Relaxed surfaces of Sm2GaTc3 (P63/mmc)

Miller indices refer to the conventional cell with roughly a = 5.3 Å, c = 9.1 Å. A slab's termination, or an adsorbate's site, needn't be the most stable one. Unless it was free, the lattice is the bulk crystal's, which may come from another functional.

A (0001) slab with N added as an adsorbate (4 Ga, 1 N, 8 Sm and 12 Tc atoms), relaxed in RPBE with the first 15 atoms held:
25
Lattice="5.3859 0 0 0 9.3286 0 0 0 24.7732" pbc="T T F"
Ga 0 9.323 6.633
Sm 0 3.131 7.135
Sm 2.693 7.739 7.075
Tc 1.36 0.809 8.806
Tc 4.026 0.809 8.806
Tc 1.34 5.428 8.846
Tc 4.046 5.428 8.846
Tc 0 7.726 8.795
Tc 2.693 3.099 8.858
Sm 0 3.129 10.518
Sm 2.693 7.757 10.473
Ga 2.693 4.669 11.137
Ga 0 9.324 11.136
Sm 2.693 1.535 11.756
Sm 0 6.236 11.8
Tc 0 1.599 13.409
Tc 1.282 8.584 13.4
Tc 4.104 8.584 13.4
Tc 1.352 3.813 13.51
Tc 4.034 3.813 13.51
Tc 2.693 6.187 13.523
N 2.693 7.985 14.71
Sm 2.693 1.279 15.172
Sm 0 6.22 15.191
Ga 2.693 4.516 15.686

A (0001) slab with N added as an adsorbate (4 Ga, 1 N, 8 Sm and 12 Tc atoms), relaxed in RPBE with the first 15 atoms held:
25
Lattice="5.3859 0 0 0 9.3286 0 0 0 24.7732" pbc="T T F"
Ga 0 9.323 6.633
Sm 0 3.131 7.135
Sm 2.693 7.739 7.075
Tc 1.36 0.809 8.806
Tc 4.026 0.809 8.806
Tc 1.34 5.428 8.846
Tc 4.046 5.428 8.846
Tc 0 7.726 8.795
Tc 2.693 3.099 8.858
Sm 0 3.129 10.518
Sm 2.693 7.757 10.473
Ga 2.693 4.669 11.137
Ga 0 9.324 11.136
Sm 2.693 1.535 11.756
Sm 0 6.236 11.8
Tc 1.41 8.548 13.364
Tc 3.976 8.548 13.364
Tc 0 1.625 13.471
Tc 1.329 3.896 13.504
Tc 4.057 3.896 13.504
Tc 2.693 6.215 13.467
N 0 9.245 14.737
Sm 2.693 1.48 15.147
Sm 0 6.7 15.246
Ga 2.693 4.731 15.676

A (0001) slab with O added as an adsorbate (4 Ga, 1 O, 8 Sm and 12 Tc atoms), relaxed in RPBE with the first 15 atoms held:
25
Lattice="5.3859 0 0 0 9.3286 0 0 0 24.7732" pbc="T T F"
Ga 0 9.323 6.633
Sm 0 3.131 7.135
Sm 2.693 7.739 7.075
Tc 1.36 0.809 8.806
Tc 4.026 0.809 8.806
Tc 1.34 5.428 8.846
Tc 4.046 5.428 8.846
Tc 0 7.726 8.795
Tc 2.693 3.099 8.858
Sm 0 3.129 10.518
Sm 2.693 7.757 10.473
Ga 2.693 4.669 11.137
Ga 0 9.324 11.136
Sm 2.693 1.535 11.756
Sm 0 6.236 11.8
Tc 0 1.59 13.382
Tc 1.267 8.578 13.405
Tc 4.119 8.578 13.405
Tc 1.355 3.807 13.491
Tc 4.03 3.807 13.491
Tc 2.693 6.178 13.548
O 2.693 8.023 14.789
Sm 2.693 1.32 15.133
Sm 0 6.097 15.188
Ga 2.693 4.485 15.69

A (0001) slab with O added as an adsorbate (4 Ga, 1 O, 8 Sm and 12 Tc atoms), relaxed in RPBE with the first 15 atoms held:
25
Lattice="5.3859 0 0 0 9.3286 0 0 0 24.7732" pbc="T T F"
Ga 0 9.323 6.633
Sm 0 3.131 7.135
Sm 2.693 7.739 7.075
Tc 1.36 0.809 8.806
Tc 4.026 0.809 8.806
Tc 1.34 5.428 8.846
Tc 4.046 5.428 8.846
Tc 0 7.726 8.795
Tc 2.693 3.099 8.858
Sm 0 3.129 10.518
Sm 2.693 7.757 10.473
Ga 2.693 4.669 11.137
Ga 0 9.324 11.136
Sm 2.693 1.535 11.756
Sm 0 6.236 11.8
Tc 0 1.719 13.431
Tc 1.413 8.558 13.42
Tc 3.972 8.557 13.42
Tc 1.331 3.911 13.452
Tc 4.055 3.911 13.452
Tc 2.693 6.258 13.452
O 5.385 8.616 14.98
Sm 2.693 1.649 15.124
Sm 0 6.39 15.279
Ga 2.693 4.728 15.631

A (0001) slab (4 Ga, 8 Sm and 12 Tc atoms), relaxed in RPBE with the first 15 atoms held:
24
Lattice="5.3859 0 0 0 9.3286 0 0 0 24.7732" pbc="T T F"
Ga 0 9.323 6.633
Sm 0 3.131 7.135
Sm 2.693 7.739 7.075
Tc 1.36 0.809 8.806
Tc 4.026 0.809 8.806
Tc 1.34 5.428 8.846
Tc 4.046 5.428 8.846
Tc 0 7.726 8.795
Tc 2.693 3.099 8.858
Sm 0 3.129 10.518
Sm 2.693 7.757 10.473
Ga 2.693 4.669 11.137
Ga 0 9.324 11.136
Sm 2.693 1.535 11.756
Sm 0 6.236 11.8
Tc 0 1.571 13.407
Tc 1.354 8.57 13.425
Tc 4.032 8.57 13.425
Tc 1.331 3.867 13.468
Tc 4.055 3.867 13.468
Tc 2.693 6.266 13.477
Sm 2.693 1.531 15.134
Sm 0 6.269 15.198
Ga 2.693 4.672 15.643
